Relaxed structures: Fm-3m NiSi2(110) on Fm-3m HgPo(110)

4 cells of NiSi2(110) on 3 of HgPo(110), with [1-10] along [1-1-2]; the film is strained by +0.3% and +0.3% in the plane and +0.0% along its normal. The learned potential PET-MAD placed the film on the substrate, for up to three pairs of terminations. DFT then relaxed up to 6 Å on each side of the interface, with the rest of the substrate held and the rest of the film rigid, and the same atoms of each slab alone.

The interface (18 Hg, 28 Ni, 18 Po and 56 Si atoms), relaxed in r2SCAN+rVV10:
120
Lattice="4.3998 6.2223 0 -8.7996 6.2223 0 0 0 38.4" pbc="T T F"
Po -6.625 6.227 6.842
Po -2.226 6.227 6.842
Po 2.174 6.227 6.842
Hg -2.224 3.121 6.901
Hg 2.176 3.121 6.901
Hg -2.224 9.343 6.901
Hg -4.416 6.224 8.928
Hg -0.016 6.224 8.928
Hg 4.384 6.224 8.928
Po -0.016 3.113 9.166
Po -4.416 9.335 9.166
Po -0.016 9.335 9.166
Po -6.589 6.223 11.24
Po -2.189 6.223 11.24
Po 2.211 6.223 11.24
Hg -2.213 3.111 11.25
Hg 2.187 3.111 11.25
Hg -2.213 9.334 11.25
Po -0.002 3.076 13.413
Hg -4.394 6.227 13.383
Hg -0.001 6.208 13.382
Po -4.399 9.361 13.413
Hg -4.399 12.44 13.401
Po -4.399 3.11 13.544
Hg -2.209 3.098 15.515
Hg -6.603 9.326 15.511
Hg -2.2 9.333 15.514
Po -6.606 6.242 15.709
Po -2.199 6.218 15.722
Po 2.202 6.188 15.706
Po -0.177 3.02 17.723
Po -4.234 9.413 17.724
Hg 0.019 6.172 17.763
Hg -4.421 6.261 17.762
Hg -4.402 12.439 17.802
Po -0.005 9.328 17.942
Si -7.673 5.477 20.148
Si -1.163 5.469 20.126
Si -3.244 6.963 20.127
Si 3.265 6.955 20.148
Si -3.195 2.261 20.206
Ni -1.054 3.1 20.241
Si 1.206 3.853 20.151
Si -5.615 8.579 20.151
Ni -3.355 9.331 20.243
Si -1.213 10.17 20.206
Ni 1.104 6.163 20.253
Ni -5.511 6.269 20.252
Si -2.193 3.898 22.027
Si -4.386 5.454 22.029
Si -0.022 6.977 22.029
Si -2.215 8.534 22.028
Ni -0.004 9.327 22.047
Si 0.019 2.332 22.052
Si 2.199 5.423 22.076
Ni 4.396 6.216 22.095
Si -6.607 7.009 22.076
Si -4.427 10.1 22.053
Ni 2.196 3.104 22.204
Ni -2.204 6.215 22.167
Si 1.084 8.555 23.94
Si -1.093 10.098 23.94
Ni -1.117 3.099 23.977
Si 1.073 3.898 23.99
Si -1.097 5.43 23.981
Ni -5.498 6.2 23.985
Ni 1.089 6.231 23.985
Si -3.311 7.001 23.981
Si 3.292 6.994 23.957
Si -5.481 8.533 23.99
Ni -3.292 9.332 23.977
Si -3.3 11.659 23.957
Si -0.002 2.325 25.868
Ni 2.196 3.104 25.868
Si -2.206 3.883 25.869
Si -4.402 5.436 25.868
Si 2.198 5.436 25.868
Ni -2.204 6.215 25.868
Ni 4.396 6.215 25.868
Si -6.606 6.994 25.869
Si -0.007 6.994 25.869
Si -2.202 8.547 25.868
Ni -0.004 9.326 25.868
Si -4.406 10.105 25.869
Si 1.083 3.892 27.743
Si -1.088 5.427 27.742
Si -3.317 7.003 27.743
Si 3.283 7.003 27.743
Si -5.488 8.538 27.742
Si 1.112 8.538 27.742
Si -1.117 10.114 27.743
Si -3.288 11.649 27.742
Ni -1.104 3.104 27.751
Ni -5.503 6.215 27.751
Ni 1.096 6.215 27.751
Ni -3.304 9.326 27.751
Ni 2.196 3.104 29.538
Ni -2.204 6.215 29.538
Ni 4.396 6.215 29.538
Ni -0.004 9.326 29.538
Si 0.005 2.322 29.69
Si -2.211 3.889 29.692
Si -4.395 5.433 29.69
Si 2.205 5.433 29.69
Si -6.611 7 29.692
Si -0.011 7 29.692
Si -2.195 8.544 29.69
Si -4.411 10.111 29.692
Ni -1.098 3.111 31.472
Ni -5.498 6.223 31.472
Ni 1.102 6.223 31.472
Ni -3.298 9.334 31.472
Si -1.035 0.732 31.582
Si -3.364 2.38 31.584
Si -5.434 3.843 31.582
Si 1.165 3.843 31.582
Si -7.763 5.491 31.584
Si -1.164 5.491 31.584
Si -3.235 6.954 31.582
Si -5.563 8.602 31.584

The strained slab of Fm-3m NiSi2(110) alone (28 Ni and 56 Si atoms), relaxed in r2SCAN+rVV10:
84
Lattice="4.3998 6.2223 0 -8.7996 6.2223 0 0 0 25.6" pbc="T T F"
Si 1.158 3.839 7.096
Si -1.166 5.483 7.095
Si -3.242 6.95 7.096
Si 3.358 6.95 7.096
Si -5.566 8.594 7.095
Si 1.034 8.594 7.096
Si -1.042 10.061 7.096
Si -3.366 11.705 7.096
Ni -1.104 3.106 7.177
Ni -5.503 6.217 7.177
Ni 1.096 6.217 7.177
Ni -3.304 9.328 7.177
Si 0.005 2.32 8.963
Si -2.214 3.889 8.963
Si -4.395 5.431 8.964
Si 2.205 5.431 8.964
Si -6.614 7 8.964
Si -0.014 7 8.964
Si -2.195 8.542 8.964
Si -4.414 10.111 8.963
Ni 2.195 3.104 9.121
Ni -2.205 6.216 9.121
Ni 4.395 6.216 9.121
Ni -0.005 9.327 9.121
Ni -1.105 3.103 10.901
Si 1.083 3.889 10.92
Si -1.094 5.428 10.92
Ni -5.505 6.215 10.901
Ni 1.094 6.214 10.901
Si -3.316 7 10.92
Si 3.283 7 10.92
Si -5.494 8.54 10.92
Si 1.106 8.54 10.92
Ni -3.305 9.326 10.901
Si -1.117 10.111 10.92
Si -3.294 11.651 10.92
Si -0.004 2.323 12.803
Ni 2.194 3.102 12.803
Si -2.208 3.881 12.804
Si -4.404 5.434 12.803
Si 2.196 5.434 12.803
Ni -2.206 6.213 12.803
Ni 4.394 6.213 12.803
Si -6.608 6.993 12.804
Si -0.008 6.993 12.804
Si -2.204 8.546 12.803
Ni -0.006 9.324 12.803
Si -4.408 10.104 12.804
Ni -1.105 3.102 14.686
Si 1.081 3.89 14.678
Si -1.09 5.425 14.678
Ni -5.505 6.213 14.686
Ni 1.094 6.213 14.686
Si -3.319 7.002 14.678
Si 3.281 7.002 14.678
Si -5.49 8.536 14.678
Si 1.11 8.536 14.678
Ni -3.305 9.325 14.686
Si -1.119 10.113 14.678
Si -3.29 11.647 14.678
Ni 2.194 3.102 16.473
Ni -2.206 6.213 16.473
Ni 4.394 6.214 16.473
Ni -0.006 9.325 16.473
Si 0.003 2.32 16.625
Si -2.213 3.887 16.627
Si -4.396 5.431 16.625
Si 2.203 5.431 16.625
Si -6.612 6.998 16.627
Si -0.013 6.998 16.627
Si -2.197 8.543 16.625
Si -4.413 10.109 16.627
Ni -1.1 3.11 18.407
Ni -5.5 6.221 18.407
Ni 1.1 6.221 18.407
Ni -3.3 9.332 18.407
Si 1.163 3.841 18.517
Si -1.165 5.489 18.519
Si -3.236 6.952 18.517
Si 3.363 6.952 18.517
Si -5.565 8.6 18.519
Si 1.034 8.6 18.519
Si -1.036 10.063 18.517
Si -3.365 11.711 18.519
